Relaxed structures from a DFT study of gaseous SnCl3(OSiMe3); name: trichloro(trimethylsiloxo)tin

They can include metastable forms and fragments. An ion may have rearranged or come apart. Learned potentials proposed many of the starting structures.

The neutral form of SnCl3(OSiMe3) (3 C, 3 Cl, 9 H, 1 O, 1 Si and 1 Sn atoms, singlet), relaxed in ωB97X-D3(BJ):
18
pbc="F F F"
Sn -1.736 -2.064 0.164
Cl -0.391 -3.842 -0.327
Cl -3.842 -2.484 -0.591
Cl -1.788 -1.788 2.434
C 1.5 -0.622 0.544
Si 0.201 0.47 -0.237
C 0.836 1.264 -1.794
C -0.391 1.745 0.986
O -1.098 -0.481 -0.683
H 2.382 -0.024 0.826
H 1.131 -1.108 1.462
H 1.835 -1.41 -0.15
H 0.047 1.864 -2.276
H 1.685 1.931 -1.576
H 1.174 0.504 -2.515
H -1.188 2.369 0.55
H -0.791 1.266 1.893
H 0.434 2.411 1.29

The cation of SnCl3(OSiMe3) (3 C, 3 Cl, 9 H, 1 O, 1 Si and 1 Sn atoms, charge +1, doublet), relaxed in ωB97X-D3(BJ):
18
pbc="F F F"
Sn -1.218 -2.59 -0.129
Cl 0.553 -3.693 -1.001
Cl -3.231 -3.201 -0.914
Cl -1.098 -2.473 2.139
C 1.755 -0.227 0.376
Si 0.19 0.374 -0.376
C 0.202 1.8 -1.529
C -0.733 1.339 1.387
O -0.936 -0.715 -0.671
H 2.386 0.609 0.717
H 1.578 -0.915 1.215
H 2.309 -0.778 -0.406
H -0.816 2.147 -1.761
H 0.803 2.635 -1.14
H 0.665 1.452 -2.47
H -1.675 1.672 0.935
H -0.771 0.467 2.051
H 0.037 2.097 1.577

The anion of SnCl3(OSiMe3) (3 C, 3 Cl, 9 H, 1 O, 1 Si and 1 Sn atoms, charge -1, doublet), relaxed in ωB97X-D3(BJ):
18
pbc="F F F"
Sn 1.181 2.632 -0.569
Cl 1.058 1.561 -2.843
Cl 0.647 4.531 0.941
Cl 3.296 1.849 0.255
C -0.964 -0.854 1.83
Si -0.317 -0.242 0.174
C 1.209 -1.233 -0.269
C -1.641 -0.545 -1.121
O -0.013 1.351 0.327
H -1.867 -0.295 2.124
H -1.218 -1.927 1.79
H -0.205 -0.707 2.616
H 1.999 -1.089 0.484
H 0.968 -2.308 -0.328
H 1.611 -0.911 -1.242
H -2.562 0.008 -0.871
H -1.892 -1.618 -1.193
H -1.289 -0.2 -2.105

The neutral form of SnCl2(OSiMe3) (3 C, 2 Cl, 9 H, 1 O, 1 Si and 1 Sn atoms, doublet), relaxed in ωB97X-D3(BJ):
17
pbc="F F F"
Sn -0.678 -0.546 -2.82
Cl -2.617 -0.021 -3.981
Cl 0.937 1.056 -3.341
C 0.202 1.735 0.581
Si -0.108 -0.089 0.362
C 1.503 -0.985 0.038
C -0.979 -0.809 1.842
O -1.112 -0.306 -0.952
H 0.696 2.157 -0.309
H 0.848 1.924 1.453
H -0.745 2.278 0.734
H 2.027 -0.564 -0.836
H 1.334 -2.06 -0.139
H 2.181 -0.893 0.902
H -1.95 -0.314 2.001
H -1.164 -1.886 1.707
H -0.377 -0.677 2.756

The cation of SnCl2(OSiMe3) (3 C, 2 Cl, 9 H, 1 O, 1 Si and 1 Sn atoms, charge +1, singlet), relaxed in ωB97X-D3(BJ):
17
pbc="F F F"
Sn 0.702 -0.053 1.852
Cl -0.753 1.601 2.45
Cl -0.344 -2.055 2.176
C -0.268 0.254 -2.952
Si -0.654 0.019 -1.187
C -2.351 -0.291 -0.596
C 2.714 0.132 2.371
O 0.526 0.085 -0.157
H -0.785 1.158 -3.318
H -0.662 -0.596 -3.535
H 0.812 0.356 -3.127
H -3.091 -0.195 -1.404
H -2.406 -1.31 -0.174
H -2.598 0.408 0.221
H 3.275 -0.681 1.891
H 2.805 0.06 3.463
H 3.078 1.109 2.025

The anion of SnCl2(OSiMe3) (3 C, 2 Cl, 9 H, 1 O, 1 Si and 1 Sn atoms, charge -1, singlet), relaxed in ωB97X-D3(BJ):
17
pbc="F F F"
Sn -1.069 -0.472 -3.045
Cl -2.287 1.65 -2.682
Cl 1.183 0.553 -3.254
C -0.063 1.575 0.206
Si -0.094 -0.298 0.188
C 1.679 -0.923 0.262
C -0.968 -0.881 1.756
O -0.877 -0.919 -1.089
H 0.441 1.957 -0.695
H 0.471 1.947 1.098
H -1.086 1.983 0.209
H 2.224 -0.594 -0.637
H 1.703 -2.026 0.293
H 2.205 -0.54 1.153
H -2.01 -0.521 1.77
H -0.989 -1.983 1.803
H -0.461 -0.506 2.662
